Relaxed structures: MoSi2 on CdS(10-10)

The contact is strained to fit the semiconductor's face, in one or more orientations, and the learned potential PET-MAD chose the terminations. DFT then relaxed each cell, with the semiconductor's middle held.

A periodic cell with two interfaces (Cd27Mo20S30Si39), relaxed in r2SCAN:
116
Lattice="0 6.7775 0 -8.3407 0 0 -3.1471 -1.1192 40.4965" pbc="T T T"
S -8.341 0.837 0.602
S -4.17 0.837 0.602
Cd -8.341 3.392 0.602
Cd -4.17 3.392 0.602
Cd -8.341 0.003 3.01
Cd -4.17 0.003 3.01
S -8.341 4.226 3.01
S -4.17 4.226 3.01
S -6.255 0.837 4.214
S -2.085 0.837 4.214
Cd -6.255 3.392 4.214
Cd -2.085 3.392 4.214
Cd -1.95 -0.038 6.569
S -2.088 4.191 6.639
Cd -6.434 -0.005 6.651
S -6.315 4.198 6.663
S -4.158 0.696 7.606
Cd -4.202 3.217 7.647
S -8.409 0.852 7.882
Cd -8.387 3.338 7.947
Cd -3.637 -0.107 9.872
S -4.022 3.932 10.154
S -8.46 5.043 10.167
S -6.507 1.758 10.363
S -1.652 1.782 11.533
Si -5.692 3.539 11.491
Si -5.693 0.103 11.701
Si -1.57 5.165 11.678
Mo -7.372 5.131 12.507
Mo -3.194 0.141 12.608
Mo -7.469 1.731 12.617
Mo -3.194 3.443 12.557
Si -9.164 0.035 13.501
Si -5.026 1.796 13.489
Si -9.165 3.489 13.505
Si -5.009 5.134 13.511
Si -6.797 0.062 14.434
Si -6.802 3.478 14.42
Si -2.632 5.158 14.444
Si -2.631 1.773 14.5
Mo -4.398 0.08 15.449
Mo -4.395 3.467 15.437
Mo -8.551 5.16 15.446
Mo -8.567 1.782 15.464
Si -1.98 0.069 16.421
Si -6.155 1.777 16.435
Si -1.98 3.473 16.426
Si -6.157 5.161 16.429
Si -7.968 0.074 17.384
Si -3.803 1.768 17.396
Si -7.967 3.473 17.391
Si -3.8 5.161 17.386
Mo -5.567 0.075 18.377
Mo -9.734 1.773 18.372
Mo -5.565 3.47 18.372
Mo -9.738 5.163 18.374
Si -3.167 0.077 19.367
Si -7.337 1.774 19.37
Si -3.165 3.468 19.366
Si -7.338 5.162 19.367
Si -9.158 0.078 20.321
Si -4.987 1.773 20.329
Si -9.157 3.469 20.326
Si -4.989 5.161 20.326
Mo -6.751 0.079 21.309
Mo -2.573 1.768 21.3
Mo -6.742 3.472 21.299
Mo -2.581 5.161 21.308
Si -4.339 0.069 22.305
Si -8.514 1.766 22.307
Si -4.344 3.473 22.307
Si -8.507 5.173 22.302
Si -1.974 0.056 23.26
Si -6.139 1.753 23.262
Si -1.97 3.491 23.265
Si -6.145 5.185 23.261
Mo -7.912 0.077 24.214
Mo -3.726 1.782 24.166
Mo -7.895 3.456 24.156
Mo -3.744 5.171 24.212
Si -9.625 1.774 24.998
Si -5.456 3.466 24.998
Si -5.365 0.077 25.073
Si -9.515 5.163 25.068
S -6.884 0.076 26.624
S -2.696 5.236 26.559
Cd -3.245 2.486 26.796
Cd -7.421 2.725 26.775
Cd -7.216 5.664 28.934
Cd -3.054 5.534 29.139
S -3.214 2.973 29.246
S -7.371 3.136 29.229
S -5.16 -0.356 30.224
S -9.3 -0.339 30.206
Cd -9.437 2.191 30.369
Cd -5.316 2.177 30.377
S -9.419 3.075 32.728
S -5.252 3.066 32.734
Cd -9.371 5.622 32.651
Cd -5.218 5.612 32.665
S -7.299 -0.312 33.849
S -3.125 -0.321 33.839
Cd -7.338 2.236 33.921
Cd -3.163 2.228 33.917
S -7.317 3.107 36.283
S -3.147 3.107 36.283
Cd -7.317 5.661 36.283
Cd -3.147 5.661 36.283
S -9.403 -0.282 37.487
S -5.232 -0.282 37.487
Cd -9.403 2.273 37.487
Cd -5.232 2.273 37.487
S -9.403 3.107 39.895
S -5.232 3.107 39.895
Cd -9.403 5.661 39.895
Cd -5.232 5.661 39.895

A periodic cell with two interfaces (Cd34Mo28S41Si56), relaxed in r2SCAN:
159
Lattice="0 6.7775 0 -12.511 0 0 -1.2338 2.4958 37.0013" pbc="T T T"
S -12.511 0.837 0.602
S -8.341 0.837 0.602
S -4.17 0.837 0.602
Cd -12.511 3.392 0.602
Cd -8.341 3.392 0.602
Cd -4.17 3.392 0.602
S -12.511 4.226 3.01
S -8.341 4.226 3.01
S -4.17 4.226 3.01
Cd -12.511 6.781 3.01
Cd -8.341 6.781 3.01
Cd -4.17 6.781 3.01
S -10.426 0.837 4.214
S -6.255 0.837 4.214
S -2.085 0.837 4.214
Cd -10.426 3.392 4.214
Cd -6.255 3.392 4.214
Cd -2.085 3.392 4.214
S -10.529 4.254 6.578
S -6.268 4.27 6.606
Cd -2.237 6.745 6.63
Cd -10.432 6.795 6.605
Cd -6.16 6.833 6.646
S -2.071 4.172 6.684
Cd -4.22 3.096 7.392
S -8.326 0.968 7.699
S -12.575 0.684 7.789
Cd -8.438 3.491 7.76
Cd -12.514 3.249 7.854
S -4.179 0.742 8.002
S -8.29 4.684 9.973
S -11.234 3.026 10.123
Cd -11.982 6.772 10.118
Cd -8.148 7.304 10.147
Si -10.162 4.689 10.992
S -5.556 6.265 11.146
S -2.299 1.25 11.22
S -2.307 4.614 11.204
S -5.801 2.844 11.317
Si -9.014 1.081 12.532
Si -12.919 1.188 12.691
Mo -4.619 1.151 12.718
Mo -11.04 2.86 12.666
Si -7.527 2.998 12.718
Mo -4.605 4.575 12.713
Si -0.446 4.567 12.7
Mo -11.08 6.276 12.67
Si -2.724 2.882 12.841
Si -6.943 6.271 12.795
Si -2.681 6.268 12.802
Si -9.299 6.231 14.543
Si -11.358 1.206 14.641
Mo -7.218 1.196 14.613
Si -9.338 2.917 14.603
Si -5.219 2.876 14.623
Mo -0.993 2.89 14.635
Si -11.32 4.57 14.571
Mo -7.211 4.581 14.621
Mo -0.99 6.271 14.626
Si -3.042 1.183 14.729
Si -3.055 4.581 14.731
Si -5.153 6.264 14.655
Mo -9.726 1.183 16.635
Si -1.396 1.189 16.632
Si -11.796 2.889 16.645
Si -7.687 2.878 16.62
Mo -9.732 4.574 16.639
Si -5.56 4.57 16.649
Si -1.393 4.576 16.623
Si -11.793 6.264 16.638
Si -7.695 6.277 16.602
Si -5.553 1.19 16.655
Mo -3.495 2.881 16.662
Mo -3.49 6.27 16.671
Si -10.163 2.882 18.605
Si -1.803 2.879 18.648
Mo -12.246 4.577 18.644
Si -8.055 4.575 18.634
Si -3.926 4.579 18.625
Si -10.175 6.274 18.604
Si -1.798 6.271 18.648
Mo -12.245 7.964 18.644
Si -8.059 7.967 18.639
Si -3.923 7.966 18.629
Mo -5.992 2.88 18.658
Mo -5.992 6.272 18.657
Si -12.673 2.878 20.609
Mo -8.489 2.88 20.635
Si -4.285 2.884 20.63
Si -10.568 4.564 20.636
Si -6.422 4.569 20.614
Mo -2.247 4.574 20.636
Si -12.682 6.27 20.614
Mo -8.504 6.273 20.619
Si -4.284 6.27 20.637
Si -10.567 7.969 20.634
Si -6.419 7.975 20.617
Mo -2.252 7.963 20.637
Si -2.607 2.912 22.6
Si -13.11 4.546 22.647
Si -8.929 4.588 22.569
Si -6.884 6.248 22.6
Si -2.667 6.226 22.63
Si -8.929 7.952 22.57
Mo -10.985 2.885 22.665
Si -6.838 2.882 22.707
Mo -4.75 4.585 22.675
Mo -11.012 6.283 22.677
Si -13.1 7.961 22.655
Mo -4.73 8.031 22.758
Si -9.184 2.86 24.429
Si -5.225 6.275 24.412
Si -9.294 6.268 24.462
Si -2.816 8.002 24.458
Mo -0.937 2.848 24.601
Si -2.932 4.432 24.636
Si -11.507 4.585 24.56
Mo -7.374 4.669 24.604
Mo -1.042 6.204 24.571
Mo -7.362 7.805 24.595
Si -11.554 7.916 24.64
Si -4.855 2.983 24.679
S -6.402 2.848 26.136
S -9.614 4.673 26.073
S -9.627 8.079 26.068
S -6.205 6.242 26.263
Cd -2.844 6.234 26.779
Cd -12.476 5.646 27.1
S -0.981 3.051 27.185
Cd -11.772 2.428 29.027
Cd -2.946 2.581 29.005
S -3.331 6.802 29.143
S -11.635 6.662 29.233
S -7.514 6.663 29.151
Cd -7.388 2.29 29.606
S -9.619 3.261 30.28
S -5.197 3.318 30.28
Cd -5.474 5.876 30.342
Cd -9.508 5.826 30.384
Cd -1.258 5.961 30.403
S -1.124 3.44 30.529
Cd -9.575 2.499 32.788
Cd -5.404 2.499 32.788
Cd -1.234 2.499 32.788
S -9.575 6.722 32.788
S -5.404 6.722 32.788
S -1.234 6.722 32.788
S -11.66 3.333 33.992
S -7.489 3.333 33.992
S -3.319 3.333 33.992
Cd -11.66 5.888 33.992
Cd -7.489 5.888 33.992
Cd -3.319 5.888 33.992
Cd -11.66 2.499 36.399
Cd -7.489 2.499 36.399
Cd -3.319 2.499 36.399
S -11.66 6.722 36.399
S -7.489 6.722 36.399
S -3.319 6.722 36.399

A periodic cell with two interfaces (Cd42Mo32S44Si62), relaxed in r2SCAN:
180
Lattice="0 6.7775 0 -12.511 0 0 -2.6062 1.5009 41.8318" pbc="T T T"
S -12.511 0.837 0.602
S -8.341 0.837 0.602
S -4.17 0.837 0.602
Cd -12.511 3.392 0.602
Cd -8.341 3.392 0.602
Cd -4.17 3.392 0.602
S -12.511 4.226 3.01
S -8.341 4.226 3.01
S -4.17 4.226 3.01
Cd -12.511 6.781 3.01
Cd -8.341 6.781 3.01
Cd -4.17 6.781 3.01
S -10.426 0.837 4.214
S -6.256 0.837 4.214
S -2.085 0.837 4.214
Cd -10.426 3.392 4.214
Cd -6.256 3.392 4.214
Cd -2.085 3.392 4.214
S -2.085 4.246 6.543
S -10.345 4.243 6.598
S -6.336 4.243 6.598
Cd -2.085 6.782 6.601
Cd -10.353 6.804 6.658
Cd -6.328 6.804 6.658
Cd -12.487 3.359 7.61
Cd -4.194 3.359 7.61
S -12.503 0.826 7.79
S -4.178 0.826 7.79
Cd -8.34 3.401 7.936
S -8.341 0.83 8.079
S -12.579 4.222 9.949
S -4.103 4.223 9.949
Cd -12.588 6.728 10.178
Cd -4.094 6.729 10.178
S -8.341 4.227 10.353
Cd -8.341 6.778 10.576
Cd -2.086 3.525 11.329
Cd -10.634 3.53 11.432
Cd -6.048 3.531 11.432
S -2.086 0.854 11.518
S -10.696 0.792 11.628
S -5.987 0.793 11.628
S -8.342 2.28 13.327
Si -2.087 0.681 13.785
Si -11.486 4.15 13.803
Si -5.198 4.148 13.803
Si -2.088 4.12 13.79
Si -11.361 0.678 13.85
Si -5.323 0.679 13.851
Si -8.341 4.288 13.994
Mo -13.021 2.361 15.098
Mo -3.665 2.36 15.099
Mo -13.029 5.817 15.084
Mo -3.657 5.817 15.085
Mo -9.924 2.384 15.196
Mo -6.76 2.385 15.197
Mo -9.911 5.764 15.184
Mo -6.772 5.765 15.184
Si -8.342 0.669 16.323
Si -2.087 4.085 16.314
Si -11.464 0.692 16.4
Si -5.221 0.692 16.402
Si -2.087 0.7 16.364
Si -11.452 4.095 16.353
Si -5.232 4.095 16.354
Si -8.342 4.065 16.459
Si -13.034 2.396 17.674
Si -9.908 2.37 17.729
Si -6.776 2.371 17.73
Si -3.652 2.396 17.675
Si -13.038 5.769 17.672
Si -9.912 5.784 17.714
Si -6.772 5.784 17.715
Si -3.648 5.768 17.674
Mo -11.483 0.695 18.994
Mo -8.339 0.688 18.995
Mo -5.204 0.693 18.998
Mo -2.088 0.693 18.968
Mo -11.482 4.08 18.989
Mo -8.339 4.088 19.005
Mo -5.205 4.08 18.995
Mo -2.089 4.083 18.964
Si -13.038 5.775 20.247
Si -13.038 2.387 20.254
Si -9.911 2.384 20.267
Si -6.771 2.382 20.274
Si -3.651 2.387 20.253
Si -9.911 5.777 20.266
Si -6.772 5.776 20.27
Si -3.65 5.775 20.253
Si -11.467 4.077 21.601
Si -8.34 4.081 21.621
Si -5.213 4.08 21.613
Si -2.094 4.077 21.596
Si -11.468 7.471 21.604
Si -8.339 7.468 21.615
Si -5.215 7.468 21.617
Si -2.093 7.472 21.597
Mo -13.038 2.392 22.875
Mo -9.892 2.382 22.881
Mo -6.777 2.386 22.906
Mo -3.663 2.383 22.876
Mo -13.037 5.784 22.858
Mo -9.897 5.774 22.873
Mo -6.778 5.772 22.897
Mo -3.658 5.774 22.869
Si -11.473 4.072 24.141
Si -2.086 4.073 24.141
Si -8.34 4.072 24.195
Si -5.216 4.072 24.192
Si -11.467 7.48 24.155
Si -8.34 7.467 24.197
Si -5.216 7.467 24.196
Si -2.092 7.479 24.153
Si -13.035 5.785 25.421
Si -13.035 2.368 25.542
Si -9.928 2.407 25.495
Si -3.63 2.406 25.494
Si -9.932 5.781 25.475
Si -6.778 5.762 25.504
Si -3.626 5.781 25.473
Si -6.778 2.378 25.552
Mo -11.475 4.112 26.675
Mo -2.085 4.112 26.675
Mo -11.447 7.462 26.693
Mo -2.111 7.463 26.692
Mo -8.364 4.102 26.786
Mo -5.193 4.102 26.785
Mo -8.347 7.419 26.769
Mo -5.21 7.418 26.769
Si -13.036 6.019 27.901
Si -9.931 2.411 27.982
Si -3.626 2.409 27.983
Si -9.995 5.755 28.048
Si -3.563 5.756 28.047
Si -6.777 2.439 28.076
Si -6.778 5.722 28.071
S -13.035 3.992 28.575
S -10.629 5.874 30.241
S -2.93 5.874 30.241
Cd -10.836 1.743 30.308
Cd -2.723 1.744 30.309
S -6.779 5.881 30.336
Cd -6.779 1.763 30.518
Cd -13.035 4.882 31.273
S -13.035 2.301 31.534
Cd -8.767 4.927 31.668
Cd -4.791 4.927 31.669
S -8.857 2.419 31.82
S -4.702 2.419 31.822
S -13.034 5.687 33.766
Cd -13.034 1.471 33.934
S -8.87 5.759 34.058
S -4.687 5.759 34.058
Cd -8.887 1.523 34.16
Cd -4.67 1.523 34.161
S -11.023 2.354 35.234
S -2.534 2.353 35.234
Cd -11.011 4.911 35.18
Cd -6.778 4.909 35.23
Cd -2.546 4.911 35.179
S -6.779 2.372 35.272
Cd -10.947 1.504 37.618
Cd -6.777 1.504 37.618
Cd -2.606 1.504 37.618
S -10.947 5.727 37.618
S -6.777 5.727 37.618
S -2.606 5.727 37.618
S -13.032 2.338 38.822
S -8.862 2.338 38.822
S -4.691 2.338 38.822
Cd -13.032 4.893 38.822
Cd -8.862 4.893 38.822
Cd -4.691 4.893 38.822
Cd -13.032 1.504 41.23
Cd -8.862 1.504 41.23
Cd -4.691 1.504 41.23
S -13.032 5.727 41.23
S -8.862 5.727 41.23
S -4.691 5.727 41.23
